Relaxed crystal structures

Mn4Fe3Ga2 (P-1), relaxed in r2SCAN:
{"group": "P-1", "cell": {"a": 5.309, "b": 6.879, "c": 7.163, "alpha": 84.02, "beta": 76.13, "gamma": 71.33}, "sites": [["Mn", "2i", 0.0271, 0.1712, 0.0543], ["Mn", "2i", 0.187, 0.1758, 0.401], ["Mn", "2i", 0.3623, 0.1674, 0.7152], ["Mn", "2i", 0.4063, 0.5028, 0.8432], ["Fe", "2i", 0.1609, 0.8379, 0.2679], ["Fe", "2i", 0.268, 0.5113, 0.4938], ["Fe", "2i", 0.4784, 0.8448, 0.9478], ["Ga", "2i", 0.0797, 0.5106, 0.1907], ["Ga", "2i", 0.3015, 0.8364, 0.6144]]}

Mn4Fe3In2 (P-1), relaxed in r2SCAN:
{"group": "P-1", "cell": {"a": 5.681, "b": 7.336, "c": 7.262, "alpha": 86.97, "beta": 77.64, "gamma": 68.45}, "sites": [["Mn", "2i", 0.0437, 0.1575, 0.0447], ["Mn", "2i", 0.1865, 0.1747, 0.4014], ["Mn", "2i", 0.375, 0.1691, 0.7202], ["Mn", "2i", 0.4161, 0.4997, 0.84], ["Fe", "2i", 0.1717, 0.8331, 0.2603], ["Fe", "2i", 0.2802, 0.5053, 0.4968], ["Fe", "2i", 0.4783, 0.8466, 0.9557], ["In", "2i", 0.0786, 0.5053, 0.1896], ["In", "2i", 0.2956, 0.8422, 0.6222]]}

Tc4Fe3Ga2 (P-1), relaxed in r2SCAN:
{"group": "P-1", "cell": {"a": 5.182, "b": 6.531, "c": 7.724, "alpha": 77.97, "beta": 70.89, "gamma": 80.68}, "sites": [["Tc", "2i", 0.0301, 0.1635, 0.0566], ["Tc", "2i", 0.213, 0.1621, 0.3841], ["Tc", "2i", 0.3473, 0.1651, 0.7291], ["Tc", "2i", 0.4035, 0.497, 0.8425], ["Fe", "2i", 0.1461, 0.8387, 0.2823], ["Fe", "2i", 0.2631, 0.4952, 0.4856], ["Fe", "2i", 0.4725, 0.8353, 0.9492], ["Ga", "2i", 0.0847, 0.5094, 0.1838], ["Ga", "2i", 0.2965, 0.8237, 0.6056]]}

Tc4Fe3Ga2 (P-1), no spin, relaxed in r2SCAN:
{"group": "P-1", "cell": {"a": 5.349, "b": 7.015, "c": 6.869, "alpha": 87.97, "beta": 78.66, "gamma": 66.2}, "sites": [["Tc", "2i", 0.0387, 0.1538, 0.046], ["Tc", "2i", 0.1698, 0.1891, 0.4095], ["Tc", "2i", 0.3856, 0.1517, 0.7298], ["Tc", "2i", 0.4379, 0.4817, 0.8269], ["Fe", "2i", 0.1366, 0.8479, 0.2759], ["Fe", "2i", 0.2645, 0.5028, 0.4921], ["Fe", "2i", 0.4715, 0.8387, 0.958], ["Ga", "2i", 0.0781, 0.5067, 0.181], ["Ga", "2i", 0.3084, 0.8266, 0.6158]]}

Mn4Ru3Ga2 (P-1), relaxed in r2SCAN:
{"group": "P-1", "cell": {"a": 5.786, "b": 7.252, "c": 6.762, "alpha": 96, "beta": 77.64, "gamma": 66.08}, "sites": [["Mn", "2i", 0.0285, 0.1659, 0.0749], ["Mn", "2i", 0.1848, 0.1742, 0.415], ["Mn", "2i", 0.3635, 0.1583, 0.7397], ["Mn", "2i", 0.4214, 0.4888, 0.8377], ["Ru", "2i", 0.1395, 0.8472, 0.266], ["Ru", "2i", 0.2565, 0.4951, 0.5041], ["Ru", "2i", 0.4829, 0.8314, 0.9204], ["Ga", "2i", 0.0855, 0.5088, 0.1894], ["Ga", "2i", 0.3101, 0.8257, 0.5933]]}

Tc3Mn4Ga2 (P-1), relaxed in r2SCAN:
{"group": "P-1", "cell": {"a": 5.787, "b": 7.295, "c": 6.8, "alpha": 95.81, "beta": 76.95, "gamma": 66.79}, "sites": [["Mn", "2i", 0.0244, 0.1692, 0.0678], ["Mn", "2i", 0.1849, 0.174, 0.4065], ["Mn", "2i", 0.3547, 0.1664, 0.732], ["Mn", "2i", 0.4116, 0.4962, 0.8374], ["Tc", "2i", 0.1532, 0.8357, 0.2636], ["Tc", "2i", 0.2602, 0.4981, 0.4944], ["Tc", "2i", 0.4725, 0.8385, 0.9362], ["Ga", "2i", 0.086, 0.5005, 0.1764], ["Ga", "2i", 0.3044, 0.8377, 0.6037]]}

Mn4Fe3Al2 (P-1), relaxed in r2SCAN:
{"group": "P-1", "cell": {"a": 5.161, "b": 6.515, "c": 7.809, "alpha": 76.54, "beta": 69.9, "gamma": 81.7}, "sites": [["Mn", "2i", 0.0412, 0.1614, 0.0676], ["Mn", "2i", 0.2087, 0.1695, 0.381], ["Mn", "2i", 0.3454, 0.1609, 0.7217], ["Mn", "2i", 0.41, 0.503, 0.8409], ["Fe", "2i", 0.1586, 0.8292, 0.2876], ["Fe", "2i", 0.2543, 0.5036, 0.49], ["Fe", "2i", 0.4442, 0.8447, 0.9659], ["Al", "2i", 0.0809, 0.52, 0.1789], ["Al", "2i", 0.2997, 0.8251, 0.603]]}

Mn4Rh3Ga2 (P-1), relaxed in r2SCAN:
{"group": "P-1", "cell": {"a": 5.557, "b": 7.251, "c": 6.996, "alpha": 89.63, "beta": 79.75, "gamma": 65.71}, "sites": [["Mn", "2i", 0.0369, 0.1611, 0.0544], ["Mn", "2i", 0.1902, 0.174, 0.4005], ["Mn", "2i", 0.3794, 0.1539, 0.7341], ["Mn", "2i", 0.4263, 0.4826, 0.8339], ["Rh", "2i", 0.1168, 0.8548, 0.2831], ["Rh", "2i", 0.2553, 0.49, 0.5073], ["Rh", "2i", 0.4824, 0.8214, 0.924], ["Ga", "2i", 0.0831, 0.5124, 0.1866], ["Ga", "2i", 0.307, 0.8173, 0.6032]]}
